Relaxed point defects in Mg2GeS4 (Pnma)

Each is one defect in a periodic cell, named by the atoms that it adds and removes. Nearby atoms may have rearranged, and its site needn't be the most stable one. Unless it was free, the lattice is the bulk crystal's, which may come from another functional.

Ga in place of one Ge atom (GaGe15Mg32S64, charge -1), relaxed in r2SCAN:
112
Lattice="0 -7.4636 -12.0466 0 7.4636 -12.0466 12.8275 -7.4636 0" pbc="T T T"
Mg 0.005 0.001 -24.071
Ge 1.137 -1.851 -21.582
Mg 6.413 -3.723 -21.052
Ge 11.69 -5.6 -20.531
S 7.612 -1.875 -19.71
S 4.272 -3.86 -19.556
S 4.265 0.094 -19.591
S 0.884 1.865 -19.578
S 10.682 -7.334 -19.546
S 7.298 -5.597 -19.514
S 10.683 -3.865 -19.547
S 1.164 -1.867 -19.389
Ge 5.269 -5.597 -18.569
Mg 3.467 -1.806 -18.12
Mg 9.374 -5.597 -18.017
Mg 0.002 -3.732 -18.044
Mg 0.004 0.002 -18.044
Mg 0.005 3.73 -18.046
Ge 7.556 -1.855 -17.517
S 11.645 -5.598 -16.703
S 2.152 -3.592 -16.557
S 5.53 -1.87 -16.573
S 11.946 -9.329 -16.504
S 8.557 -7.593 -16.532
S 8.556 -3.599 -16.533
S 2.143 -0.121 -16.545
S 5.236 -5.597 -16.374
Ge 1.151 -1.862 -15.564
Mg 2.966 -5.597 -15.072
Mg 3.023 1.867 -15.067
Mg 9.858 -9.332 -15.009
Mg 6.414 -7.47 -15.033
Mg 6.414 -3.723 -15.033
Mg 9.858 -1.864 -15.01
Mg 6.389 0.034 -15.049
Ge 11.695 -5.599 -14.509
S 7.592 -9.341 -13.694
S 7.591 -1.852 -13.694
S 0.885 -5.598 -13.571
S 0.895 1.865 -13.567
S 10.686 -11.329 -13.522
S 4.269 -7.332 -13.535
S 10.689 -7.333 -13.521
S 7.298 -5.597 -13.501
S 4.269 -3.862 -13.536
S 10.689 -3.865 -13.521
S 4.266 0.123 -13.493
S 10.686 0.131 -13.521
S 7.302 1.867 -13.467
S 4.265 3.613 -13.495
S 1.192 -1.87 -13.368
S 1.192 5.602 -13.368
Ge 5.272 -5.597 -12.545
Ge 5.272 1.868 -12.529
Mg 3.457 -9.321 -12.026
Mg 9.372 -5.597 -11.988
Mg 0.006 -3.733 -12.025
Mg 3.457 -1.874 -12.026
Mg 0.011 -0.001 -12.026
Mg 9.371 1.867 -11.985
Mg 0.011 3.733 -12.028
Ge 7.556 -9.321 -11.499
Ge 7.556 -1.869 -11.499
S 11.643 -13.062 -10.68
S 11.656 -5.598 -10.683
S 8.556 -11.06 -10.508
S 5.538 -9.319 -10.538
S 11.942 -9.33 -10.494
S 2.131 -7.58 -10.525
S 8.562 -7.592 -10.511
S 2.132 -3.615 -10.527
S 8.561 -3.6 -10.513
S 5.539 -1.873 -10.538
S 11.941 -1.866 -10.495
S 2.138 -0.135 -10.511
S 8.558 -0.132 -10.506
S 2.138 3.867 -10.511
S 5.24 -5.596 -10.361
S 5.235 1.867 -10.334
Ge 1.138 -1.881 -9.536
Mg 9.866 -9.323 -8.992
Mg 3.025 -5.6 -8.966
Mg 9.865 -1.874 -8.992
Mg 6.413 -0.006 -9.005
Mg 2.97 1.866 -9.03
Mg 6.404 -7.445 -8.949
Mg 6.402 -3.747 -8.948
Ge 11.693 -5.6 -8.488
S 7.612 -1.854 -7.663
S 10.704 -7.342 -7.503
S 7.338 -5.596 -7.513
S 10.704 -3.857 -7.504
S 4.264 -3.826 -7.544
S 4.272 0.13 -7.509
S 0.891 1.865 -7.534
S 1.163 -1.864 -7.343
Ga 5.279 -5.597 -6.511
Mg 3.467 -1.925 -6.074
Mg 9.33 -5.597 -6.025
Mg 0.002 0.001 -5.996
Ge 7.556 -1.872 -5.469
S 11.627 -5.597 -4.663
S 11.946 -9.33 -4.458
S 8.567 -7.592 -4.484
S 2.143 -3.61 -4.499
S 8.566 -3.601 -4.485
S 5.529 -1.859 -4.527
S 2.152 -0.14 -4.51
S 5.237 -5.596 -4.281
Ge 1.151 -1.87 -3.517
Mg 6.389 -3.762 -3.003
Ge 11.685 -5.6 -2.471

Co in place of one Ge atom (CoGe7Mg16S32, charge -1, atomic moments summing to 3.4 μB), loosely relaxed in r2SCAN:
56
Lattice="0 7.4636 -6.0233 0 7.4636 6.0233 12.8275 0 0" pbc="T T T"
S 11.937 5.602 -4.489
S 2.141 7.345 -4.527
S 8.555 7.33 -4.504
S 5.239 9.327 -4.351
Ge 1.146 5.611 -3.547
Mg 9.849 5.597 -2.991
Mg 6.394 7.474 -2.947
Mg 3.036 9.333 -2.95
Mg 6.393 11.18 -2.943
Ge 11.689 9.329 -2.48
S 7.59 5.576 -1.664
S 7.301 1.861 -1.466
S 4.268 3.601 -1.494
S 10.686 3.599 -1.499
S 4.269 7.563 -1.521
S 10.695 7.584 -1.5
S 0.884 9.331 -1.53
S 7.326 9.325 -1.511
S 4.273 11.093 -1.518
S 10.69 11.072 -1.501
S 1.173 5.597 -1.349
S 1.173 13.065 -1.35
Co 5.294 9.325 -0.556
Ge 5.272 1.864 -0.516
Mg 3.474 5.644 -0.064
Mg 3.475 13.019 -0.066
Mg 0.015 0.006 -0.002
Mg 9.364 1.865 0.04
Mg 0.015 3.729 -0.005
Mg 0.002 7.464 0.003
Mg 9.317 9.325 -0.015
Mg 0 11.199 0.002
Ge 7.541 5.591 0.533
Ge 7.542 13.062 0.533
S 11.645 1.87 1.344
S 11.622 9.333 1.336
S 2.144 3.852 1.495
S 8.553 3.86 1.52
S 5.522 5.584 1.486
S 11.937 5.594 1.532
S 2.136 7.332 1.498
S 8.562 7.324 1.512
S 2.138 11.332 1.494
S 8.559 11.328 1.512
S 5.523 13.072 1.487
S 5.196 9.328 1.644
Ge 1.146 5.586 2.475
Mg 9.849 5.593 3.032
Mg 6.374 7.504 2.975
Mg 3.03 9.333 2.96
Mg 6.376 11.149 2.976
Ge 11.69 9.33 3.532
S 7.592 5.615 4.36
S 4.265 7.593 4.525
S 10.689 7.595 4.526
S 0.893 9.33 4.469

Co in place of one Ge atom (CoGe7Mg16S32, charge +1), relaxed in r2SCAN:
56
Lattice="0 7.4636 -6.0233 0 7.4636 6.0233 12.8275 0 0" pbc="T T T"
Mg 0.001 7.462 -6.013
S 11.954 5.6 -4.475
S 2.164 7.334 -4.499
S 8.552 7.344 -4.516
S 5.214 9.328 -4.369
Ge 1.152 5.587 -3.531
Mg 6.434 3.754 -3.014
Mg 9.872 5.602 -2.979
Mg 6.415 7.47 -3.048
Mg 2.92 9.33 -3.05
Ge 11.674 9.329 -2.48
S 7.586 5.626 -1.67
S 4.28 3.586 -1.562
S 10.69 3.608 -1.494
S 10.659 7.599 -1.491
S 4.302 7.675 -1.463
S 0.874 9.329 -1.527
S 4.304 10.985 -1.465
S 10.655 11.057 -1.49
S 7.163 9.331 -1.391
S 1.219 5.608 -1.336
S 1.217 13.046 -1.335
Ge 5.28 1.864 -0.551
Co 5.233 9.329 -0.583
Mg 9.396 1.865 0.013
Mg 0.002 3.732 0.011
Mg 3.444 5.547 0.005
Mg 12.818 7.462 0.006
Mg 12.817 11.194 0.006
Mg 3.443 13.107 0.002
Mg 9.406 9.329 0.075
Ge 7.553 5.596 0.525
Ge 7.554 13.063 0.525
S 11.648 1.866 1.35
S 11.659 9.329 1.355
S 2.165 3.859 1.523
S 8.549 3.851 1.505
S 5.517 5.6 1.472
S 11.954 5.592 1.548
S 2.155 7.329 1.49
S 8.555 7.33 1.518
S 5.207 9.328 1.48
S 2.158 11.328 1.489
S 8.552 11.328 1.518
S 5.518 13.061 1.47
Ge 1.151 5.605 2.493
Mg 6.416 3.725 2.976
Mg 9.872 5.591 3.044
Mg 6.436 7.442 3.008
Mg 2.914 9.329 2.972
Ge 11.69 9.33 3.549
S 7.588 5.571 4.353
S 4.281 7.607 4.457
S 10.693 7.586 4.527
S 0.89 9.329 4.502
S 7.297 9.33 4.509

Co in place of one Ge atom (CoGe7Mg16S32, charge +3, atomic moments summing to 1.5 μB), relaxed in r2SCAN:
56
Lattice="0 7.4636 -6.0233 0 7.4636 6.0233 12.8275 0 0" pbc="T T T"
Mg 12.813 7.454 -6.012
S 11.969 5.599 -4.463
S 2.166 7.33 -4.505
S 8.563 7.315 -4.531
S 5.198 9.329 -4.368
Ge 1.169 5.582 -3.521
Mg 6.418 7.47 -3.132
Mg 2.861 9.326 -3.106
Mg 9.896 5.595 -2.964
Mg 6.484 3.816 -2.905
Ge 11.667 9.332 -2.484
S 7.596 5.722 -1.655
S 4.282 3.579 -1.587
S 0.862 1.862 -1.491
S 7.297 1.866 -1.506
S 10.682 3.615 -1.489
S 10.664 7.601 -1.482
S 4.25 7.664 -1.483
S 0.877 9.327 -1.531
S 4.267 11.001 -1.48
S 10.659 11.058 -1.481
S 7.159 9.331 -1.377
S 1.236 5.608 -1.33
S 1.235 13.042 -1.328
Co 5.205 9.327 -0.683
Ge 5.273 1.864 -0.56
Mg 9.402 1.867 0.01
Mg 12.817 3.734 0.01
Mg 3.443 5.492 0.007
Mg 0 7.461 0.006
Mg 12.824 11.195 0.004
Mg 3.441 13.16 0.009
Mg 9.472 9.333 0.117
Ge 7.567 5.648 0.539
Ge 7.568 13.019 0.543
S 5.142 9.326 1.334
S 11.637 1.865 1.352
S 11.694 9.329 1.362
S 2.172 3.859 1.519
S 8.561 3.888 1.488
S 5.519 5.664 1.467
S 2.172 7.335 1.488
S 2.174 11.317 1.484
S 5.519 13.001 1.467
S 11.972 5.588 1.561
S 8.531 7.384 1.555
S 8.533 11.283 1.553
Ge 1.171 5.603 2.505
Mg 6.419 3.728 2.889
Mg 2.825 9.328 3.018
Mg 9.896 5.593 3.058
Mg 6.485 7.378 3.124
Ge 11.673 9.333 3.552
S 7.597 5.476 4.371
S 4.284 7.611 4.435
S 10.681 7.584 4.528

Co in place of one Ge atom (CoGe7Mg16S32, charge -3, atomic moments summing to 3.3 μB), loosely relaxed in r2SCAN:
56
Lattice="0 7.4636 -6.0233 0 7.4636 6.0233 12.8275 0 0" pbc="T T T"
S 5.523 5.631 -4.528
S 11.94 5.611 -4.492
S 8.557 7.335 -4.502
S 2.133 7.362 -4.536
S 5.233 9.328 -4.341
Ge 1.147 5.634 -3.552
Mg 9.849 5.641 -2.968
Mg 6.391 7.488 -2.89
Mg 3.04 9.33 -2.851
Mg 6.392 11.17 -2.89
Ge 11.677 9.331 -2.496
S 7.576 5.546 -1.657
S 10.677 3.614 -1.561
S 4.269 7.52 -1.553
S 4.271 11.139 -1.554
S 4.26 3.603 -1.465
S 7.359 9.328 -1.532
S 7.306 1.864 -1.438
S 1.166 5.58 -1.351
S 10.68 7.488 -1.398
S 0.943 9.329 -1.42
S 10.674 11.171 -1.393
S 1.163 13.073 -1.351
Ge 5.272 1.865 -0.494
Co 5.279 9.329 -0.549
Mg 3.482 5.679 -0.08
Mg 9.325 9.327 -0.08
Mg 3.483 12.979 -0.082
Mg 9.408 1.864 0.016
Mg 0.003 3.705 -0.038
Mg 12.823 7.46 -0.01
Mg 12.822 11.197 -0.009
Ge 7.539 5.595 0.541
Ge 7.54 13.064 0.541
S 11.655 1.865 1.142
S 11.614 9.33 1.319
S 2.136 3.834 1.486
S 8.554 3.859 1.519
S 5.523 5.565 1.496
S 11.939 5.582 1.53
S 2.135 7.31 1.502
S 8.548 7.325 1.525
S 2.139 11.349 1.5
S 8.546 11.333 1.525
S 5.23 9.329 1.704
Ge 1.146 5.56 2.471
Mg 3.075 9.33 2.933
Mg 6.349 7.525 2.964
Mg 6.349 11.133 2.964
Mg 9.849 5.551 3.055
Ge 11.69 9.329 3.506
S 7.577 5.649 4.366
S 0.917 9.329 4.402
S 10.679 7.578 4.458
S 4.258 7.591 4.556
Mg 0.003 7.488 5.985

Co in place of one Ge atom (CoGe7Mg16S32, charge -2, atomic moments summing to 2.7 μB), relaxed in r2SCAN:
56
Lattice="0 7.4636 -6.0233 0 7.4636 6.0233 12.8275 0 0" pbc="T T T"
S 5.528 5.628 -4.536
S 11.932 5.601 -4.49
S 2.128 7.348 -4.54
S 8.562 7.331 -4.495
S 5.251 9.327 -4.352
Ge 1.149 5.615 -3.553
Mg 9.835 5.598 -2.997
Mg 6.378 7.484 -2.887
Mg 3.083 9.33 -2.912
Mg 6.379 11.171 -2.889
Ge 11.696 9.33 -2.478
S 7.594 5.552 -1.664
S 4.248 7.529 -1.559
S 4.251 11.129 -1.56
S 4.262 3.607 -1.467
S 10.686 3.594 -1.5
S 10.71 7.579 -1.507
S 0.888 9.33 -1.524
S 7.353 9.327 -1.538
S 10.706 11.078 -1.504
S 7.308 1.864 -1.449
S 1.154 5.588 -1.354
S 1.153 13.068 -1.353
Ge 5.274 1.864 -0.505
Co 5.274 9.328 -0.55
Mg 3.488 5.684 -0.089
Mg 9.276 9.327 -0.053
Mg 3.49 12.974 -0.091
Mg 0.016 3.725 -0.006
Mg 0.007 7.461 0.003
Mg 0.007 11.197 0.004
Mg 9.347 1.864 0.052
Ge 7.539 5.587 0.533
Ge 7.54 13.073 0.533
S 11.64 1.866 1.344
S 11.611 9.33 1.331
S 2.13 3.849 1.484
S 8.559 3.862 1.526
S 5.528 5.568 1.488
S 11.932 5.595 1.533
S 2.132 7.332 1.5
S 8.567 7.322 1.504
S 2.135 11.328 1.499
S 8.564 11.335 1.502
S 5.236 9.328 1.701
Ge 1.148 5.581 2.471
Mg 9.835 5.593 3.026
Mg 6.349 7.523 2.96
Mg 3.094 9.33 2.953
Mg 6.349 11.133 2.959
Ge 11.695 9.33 3.527
S 7.595 5.64 4.36
S 10.689 7.6 4.52
S 0.898 9.33 4.462
S 4.26 7.587 4.556
Mg 0.016 7.47 6.017

Co in place of one Ge atom (CoGe7Mg16S32, atomic moments summing to 4.1 μB), relaxed in r2SCAN:
56
Lattice="0 7.4636 -6.0233 0 7.4636 6.0233 12.8275 0 0" pbc="T T T"
S 11.944 5.596 -4.486
S 2.145 7.339 -4.52
S 8.554 7.329 -4.51
S 5.231 9.327 -4.347
Ge 1.148 5.599 -3.54
Mg 9.863 5.598 -2.986
Mg 6.409 7.471 -2.989
Mg 2.982 9.33 -3.012
Mg 6.409 11.183 -2.988
Ge 11.69 9.329 -2.483
S 7.589 5.607 -1.661
S 7.296 1.862 -1.481
S 4.271 3.592 -1.521
S 10.681 3.603 -1.498
S 4.266 7.576 -1.512
S 10.691 7.591 -1.497
S 0.893 9.331 -1.532
S 7.3 9.326 -1.468
S 4.272 11.082 -1.51
S 10.686 11.066 -1.498
S 1.184 5.597 -1.344
S 1.183 13.065 -1.342
Co 5.261 9.328 -0.596
Ge 5.273 1.863 -0.524
Mg 0.002 0.003 0.002
Mg 9.377 1.865 0.029
Mg 0.003 3.732 0
Mg 3.45 5.6 -0.037
Mg 0.003 7.466 0.004
Mg 9.369 9.327 0.017
Mg 0.001 11.196 0.002
Mg 3.451 13.061 -0.038
Ge 7.544 5.599 0.536
Ge 7.544 13.054 0.537
S 11.645 1.87 1.345
S 11.641 9.333 1.343
S 2.148 3.859 1.502
S 8.553 3.862 1.515
S 5.516 5.596 1.483
S 11.945 5.599 1.536
S 2.146 7.336 1.499
S 8.551 7.334 1.519
S 2.15 11.325 1.494
S 8.549 11.318 1.52
S 5.516 13.06 1.485
S 5.232 9.326 1.558
Ge 1.146 5.596 2.485
Mg 9.864 5.595 3.038
Mg 6.403 7.465 3.01
Mg 2.972 9.333 2.979
Mg 6.404 11.187 3.011
Ge 11.686 9.33 3.539
S 7.589 5.584 4.363
S 4.268 7.6 4.499
S 10.684 7.593 4.528
S 0.886 9.33 4.485

Co in place of one Ge atom (CoGe7Mg16S32, charge +2, atomic moments summing to 0.8 μB), loosely relaxed in r2SCAN:
56
Lattice="0 7.4636 -6.0233 0 7.4636 6.0233 12.8275 0 0" pbc="T T T"
Mg 12.815 7.459 -6.005
S 11.963 5.596 -4.474
S 2.17 7.331 -4.501
S 8.551 7.328 -4.53
S 5.192 9.331 -4.373
Ge 1.16 5.583 -3.531
Mg 6.413 7.472 -3.109
Mg 2.87 9.33 -3.076
Mg 9.893 5.604 -2.972
Mg 6.482 3.796 -2.933
Ge 11.662 9.331 -2.479
S 7.594 5.698 -1.657
S 4.284 3.582 -1.587
S 0.876 1.865 -1.498
S 7.301 1.865 -1.505
S 10.687 3.613 -1.489
S 10.65 7.603 -1.483
S 4.27 7.686 -1.486
S 0.865 9.331 -1.533
S 4.267 10.974 -1.48
S 10.647 11.058 -1.482
S 7.182 9.33 -1.379
S 1.228 5.609 -1.336
S 1.23 13.046 -1.335
Ge 5.274 1.864 -0.563
Co 5.244 9.33 -0.642
Mg 9.408 1.864 0.012
Mg 12.816 3.736 0.018
Mg 3.437 5.516 -0.002
Mg 12.82 7.463 0.002
Mg 12.816 11.196 0.002
Mg 3.439 13.138 0.004
Mg 9.459 9.33 0.121
Ge 7.567 5.633 0.539
Ge 7.565 13.027 0.542
S 11.637 1.867 1.355
S 5.143 9.311 1.389
S 11.688 9.33 1.365
S 2.172 3.862 1.519
S 8.546 3.865 1.492
S 5.517 5.654 1.462
S 2.164 7.336 1.479
S 2.163 11.321 1.48
S 5.517 13.008 1.469
S 11.965 5.598 1.551
S 8.561 7.35 1.558
S 8.554 11.305 1.557
Ge 1.163 5.609 2.493
Mg 6.408 3.726 2.912
Mg 2.85 9.33 2.99
Mg 9.892 5.588 3.052
Mg 6.484 7.403 3.084
Ge 11.683 9.329 3.558
S 7.588 5.497 4.368
S 4.285 7.61 4.433
S 10.689 7.582 4.532

Cu in place of one Mg atom (CuGe8Mg15S32, charge -1), loosely relaxed in r2SCAN:
56
Lattice="0 7.4636 -6.0233 0 7.4636 6.0233 12.8275 0 0" pbc="T T T"
Mg 0.048 7.454 -5.988
S 2.145 7.288 -4.519
S 8.541 7.331 -4.512
S 5.157 9.325 -4.341
Ge 1.147 5.585 -3.569
Mg 6.415 3.721 -2.999
Mg 9.868 5.596 -2.996
Mg 6.347 7.476 -3.017
Mg 6.391 11.144 -3.035
Cu 2.657 10.215 -2.687
Ge 11.713 9.343 -2.497
S 7.608 5.596 -1.669
S 0.91 9.332 -1.561
S 7.317 1.854 -1.475
S 4.295 3.597 -1.501
S 10.682 3.591 -1.509
S 4.307 7.53 -1.471
S 10.696 7.601 -1.517
S 7.296 9.317 -1.474
S 4.322 11.104 -1.46
S 10.677 11.069 -1.512
S 1.18 5.571 -1.357
S 1.164 13.07 -1.371
Ge 5.293 1.859 -0.481
Ge 5.25 9.277 -0.527
Mg 9.379 1.852 0.017
Mg 0.001 3.736 -0.005
Mg 3.471 5.626 -0.03
Mg 0.02 7.464 -0.042
Mg 9.369 9.324 0.006
Mg 0.001 11.176 -0.015
Mg 3.416 13.086 0.007
Ge 7.546 5.594 0.525
Ge 7.543 13.054 0.527
S 11.644 1.87 1.328
S 11.636 9.316 1.336
S 2.133 3.925 1.485
S 8.554 3.855 1.505
S 5.531 5.581 1.498
S 11.91 5.621 1.508
S 8.555 7.33 1.51
S 2.124 7.39 1.487
S 2.124 11.275 1.489
S 8.557 11.32 1.509
S 5.525 13.046 1.486
S 11.923 13.032 1.526
S 5.25 9.316 1.681
Ge 1.115 5.65 2.452
Mg 9.861 5.603 3.035
Mg 6.407 7.453 3.029
Mg 2.991 9.338 3
Ge 11.697 9.32 3.534
S 7.601 5.582 4.354
S 4.282 7.593 4.52
S 10.7 7.583 4.525
S 0.893 9.324 4.489

Cu in place of one Mg atom (CuGe8Mg15S32, charge +1, atomic moments summing to 1.5 μB), relaxed in r2SCAN:
56
Lattice="0 7.4636 -6.0233 0 7.4636 6.0233 12.8275 0 0" pbc="T T T"
S 11.943 5.695 -4.574
S 2.03 7.38 -4.6
S 8.546 7.348 -4.515
S 5.215 9.322 -4.357
Ge 1.126 5.604 -3.554
Mg 9.827 5.621 -3.002
Mg 6.405 7.466 -3.007
Mg 2.968 9.375 -3.039
Ge 11.71 9.278 -2.496
S 7.596 5.599 -1.667
S 7.308 1.867 -1.486
S 4.26 3.591 -1.509
S 10.712 3.6 -1.511
S 4.241 7.601 -1.532
S 10.698 7.565 -1.5
S 0.901 9.339 -1.54
S 7.286 9.33 -1.479
S 10.687 11.02 -1.54
S 4.264 11.085 -1.515
S 1.181 5.588 -1.364
S 1.13 13.145 -1.303
Ge 5.28 1.861 -0.527
Ge 5.258 9.333 -0.536
Mg 9.355 1.86 0.031
Mg 0.017 3.73 0.015
Mg 3.477 5.612 -0.027
Mg 0 7.464 -0.004
Mg 9.352 9.317 0.02
Mg 12.812 11.197 -0.022
Mg 3.473 13.069 -0.037
Ge 7.57 5.596 0.527
Ge 7.547 13.069 0.52
S 11.699 1.783 1.295
S 11.648 9.341 1.358
S 8.564 3.845 1.508
S 2.141 3.908 1.533
S 5.543 5.6 1.472
S 11.927 5.589 1.532
S 8.586 7.327 1.524
S 2.131 7.362 1.493
S 2.116 11.329 1.505
S 8.568 11.339 1.501
S 5.52 13.063 1.48
S 5.233 9.33 1.659
Ge 1.116 5.65 2.489
Mg 6.414 3.733 3.008
Mg 9.86 5.554 3.032
Mg 6.424 7.464 3
Mg 3.001 9.307 2.994
Mg 6.414 11.197 3.008
Ge 11.704 9.325 3.548
S 7.613 5.607 4.35
S 4.282 7.582 4.509
S 10.799 7.549 4.592
S 0.887 9.233 4.567
Cu 0.001 7.464 6.019

Cu in place of one Mg atom (CuGe8Mg15S32, charge +3, atomic moments summing to 1.5 μB), relaxed in r2SCAN:
56
Lattice="0 7.4636 -6.0233 0 7.4636 6.0233 12.8275 0 0" pbc="T T T"
S 8.585 7.321 -4.571
S 11.992 5.709 -4.381
S 2.218 7.386 -4.41
S 5.267 9.32 -4.362
Ge 1.196 5.612 -3.449
Mg 6.528 7.455 -3.063
Cu 3.305 9.122 -3.053
Mg 9.838 5.609 -3.025
Ge 11.549 9.393 -2.607
S 1.031 9.801 -2.144
S 7.611 5.601 -1.702
S 10.603 3.581 -1.612
S 4.348 7.646 -1.597
S 4.273 10.979 -1.591
S 0.873 1.911 -1.515
S 4.21 3.598 -1.49
S 10.84 7.624 -1.502
S 7.366 9.345 -1.504
S 10.71 11.097 -1.473
S 1.233 5.61 -1.226
S 1.184 13.146 -1.177
Ge 5.224 1.845 -0.565
Ge 5.379 9.354 -0.518
Mg 3.602 5.71 -0.204
Mg 9.282 1.853 -0.062
Mg 12.599 3.745 -0.13
Mg 12.78 0.086 0.042
Mg 3.497 13.096 0.012
Mg 9.407 9.318 0.055
Mg 12.757 11.352 0.131
Mg 12.741 7.284 0.183
Ge 7.565 5.601 0.489
Ge 7.569 13.039 0.493
S 11.491 1.891 1.253
S 11.763 9.313 1.277
S 5.512 5.609 1.413
S 8.546 3.857 1.471
S 2.2 7.111 1.546
S 8.563 7.334 1.486
S 8.574 11.314 1.482
S 2.154 11.356 1.519
S 5.546 13.045 1.452
S 11.937 5.472 1.649
S 5.2 9.324 1.651
S 1.703 3.318 2.204
Ge 1.073 5.611 2.689
Mg 6.451 3.75 2.975
Mg 6.393 7.462 2.978
Mg 2.947 9.345 3.01
Mg 6.411 11.199 2.998
Mg 9.771 5.617 3.058
Ge 11.699 9.318 3.5
S 7.552 5.599 4.324
S 4.225 7.584 4.486
S 10.693 7.591 4.475
S 7.244 9.325 4.52

Cu in place of one Mg atom (CuGe8Mg15S32, charge -3), relaxed in r2SCAN:
56
Lattice="0 7.4636 -6.0233 0 7.4636 6.0233 12.8275 0 0" pbc="T T T"
Mg 0.048 7.453 -6.015
S 8.598 7.35 -4.599
S 2.155 7.271 -4.538
S 5.269 9.293 -4.293
Ge 1.161 5.579 -3.569
Mg 9.92 5.587 -3.113
Mg 6.527 3.756 -2.999
Mg 6.52 11.194 -2.958
Mg 6.507 7.372 -2.946
Ge 11.717 9.353 -2.492
S 7.843 5.556 -1.919
S 10.686 3.568 -1.561
S 10.683 7.59 -1.565
S 0.892 9.332 -1.584
S 7.314 1.835 -1.481
S 7.285 9.305 -1.454
S 10.672 11.077 -1.546
S 4.347 3.672 -1.436
S 1.173 5.57 -1.367
S 4.45 7.375 -1.366
S 1.18 13.067 -1.387
S 4.278 11.015 -1.28
Ge 5.316 1.911 -0.453
Ge 5.251 9.207 -0.462
Mg 0 7.496 -0.1
Mg 0.011 11.148 -0.079
Mg 9.345 1.932 0.049
Mg 12.754 3.741 -0.049
Mg 9.321 9.179 0.041
Mg 3.448 13.076 0.013
Mg 3.513 5.611 0.171
Ge 7.154 5.531 0.369
Ge 7.584 13.041 0.526
S 11.637 1.848 1.313
S 11.624 9.318 1.314
S 8.604 11.264 1.403
S 8.513 3.825 1.516
S 1.981 3.873 1.467
S 11.877 5.636 1.462
S 8.424 7.303 1.512
S 2.037 7.426 1.492
S 2.124 11.259 1.509
S 11.957 13.015 1.475
S 5.556 13.057 1.472
S 5.256 9.311 1.753
S 4.978 5.519 2.141
Ge 1.073 5.646 2.437
Cu 3.874 3.405 2.548
Mg 9.749 5.589 2.879
Mg 6.349 7.396 3.038
Mg 3.012 9.341 3.029
Ge 11.696 9.283 3.51
S 7.622 5.608 4.369
S 10.717 7.556 4.491
S 0.896 9.328 4.482
S 4.247 7.669 4.614

Cu in place of one Mg atom (CuGe8Mg15S32, charge -2, atomic moments summing to 0.7 μB), relaxed in r2SCAN:
56
Lattice="0 7.4636 -6.0233 0 7.4636 6.0233 12.8275 0 0" pbc="T T T"
Cu 11.635 7.335 -5.614
S 8.579 7.357 -4.565
S 2.23 7.338 -4.484
S 11.929 5.503 -4.424
S 5.243 9.334 -4.362
Ge 1.183 5.661 -3.55
Mg 9.836 5.551 -2.986
Mg 6.433 7.454 -3.049
Mg 2.97 9.296 -3.04
Ge 11.69 9.339 -2.466
S 7.602 5.605 -1.861
S 7.298 1.888 -1.487
S 4.277 3.638 -1.517
S 10.71 3.566 -1.484
S 4.295 7.588 -1.502
S 10.701 7.577 -1.504
S 0.904 9.333 -1.519
S 7.311 9.333 -1.478
S 4.271 11.058 -1.516
S 10.7 11.068 -1.46
S 1.148 13.126 -1.352
S 1.209 5.61 -1.339
Ge 5.275 1.894 -0.54
Ge 5.287 9.331 -0.525
Mg 3.394 13.115 -0.063
Mg 9.368 1.93 0.031
Mg 0.06 3.695 -0.04
Mg 3.473 5.608 0.026
Mg 0.006 7.454 0.021
Mg 0.04 11.236 -0.03
Mg 9.397 9.282 0.06
Ge 7.52 5.594 0.507
Ge 7.568 13.065 0.506
S 11.67 1.884 1.367
S 11.68 9.323 1.353
S 5.518 13.077 1.401
S 2.155 3.835 1.492
S 11.963 5.557 1.523
S 2.134 7.327 1.5
S 8.569 11.304 1.456
S 2.16 11.359 1.479
S 8.575 3.789 1.607
S 5.423 5.609 1.615
S 8.58 7.394 1.588
S 5.226 9.35 1.674
Ge 1.16 5.567 2.512
Mg 6.418 3.745 3.006
Mg 9.859 5.571 2.993
Mg 6.43 7.47 3
Mg 2.925 9.361 2.974
Mg 6.424 11.231 2.971
Ge 11.756 9.283 3.566
S 7.606 5.602 4.34
S 4.28 7.628 4.49
S 10.603 7.582 4.469
S 0.931 9.35 4.464

Cu in place of one Mg atom (CuGe8Mg15S32, atomic moments summing to 0.8 μB), relaxed in r2SCAN:
56
Lattice="0 7.4636 -6.0233 0 7.4636 6.0233 12.8275 0 0" pbc="T T T"
S 11.955 5.711 -4.596
S 2.068 7.367 -4.607
S 8.543 7.343 -4.512
S 5.227 9.325 -4.359
Ge 1.126 5.624 -3.57
Mg 2.94 9.342 -3.064
Mg 9.871 5.634 -3.012
Mg 6.409 7.46 -3.01
Ge 11.672 9.347 -2.486
S 7.605 5.6 -1.664
S 7.314 1.869 -1.477
S 4.272 3.59 -1.521
S 10.705 3.604 -1.524
S 4.251 7.593 -1.537
S 10.68 7.602 -1.492
S 0.882 9.335 -1.542
S 7.294 9.326 -1.471
S 4.263 11.065 -1.527
S 10.675 11.074 -1.469
S 1.161 5.584 -1.374
S 1.193 13.074 -1.368
Ge 5.284 1.861 -0.53
Ge 5.259 9.327 -0.538
Mg 3.433 13.054 -0.054
Mg 9.394 1.875 0.047
Mg 12.81 3.704 0.031
Mg 3.451 5.599 -0.046
Mg 0 7.465 -0.004
Mg 9.377 9.33 0.038
Mg 0.018 11.225 -0.038
Ge 7.569 5.603 0.533
Ge 7.545 13.067 0.523
S 11.635 1.853 1.358
S 11.667 9.345 1.368
S 2.154 3.855 1.461
S 8.565 3.865 1.52
S 5.534 5.603 1.464
S 11.946 5.594 1.534
S 2.148 7.328 1.484
S 8.577 7.337 1.531
S 2.123 11.324 1.517
S 8.557 11.339 1.515
S 5.514 13.06 1.469
S 5.223 9.329 1.658
Ge 1.157 5.582 2.477
Mg 6.414 3.733 3.008
Mg 6.419 7.469 3.003
Mg 2.957 9.295 3.006
Mg 6.414 11.197 3.008
Mg 9.889 5.586 3.057
Ge 11.703 9.305 3.563
S 7.601 5.604 4.352
S 4.285 7.586 4.505
S 10.76 7.562 4.6
S 0.874 9.217 4.59
Cu 0.001 7.463 6.019
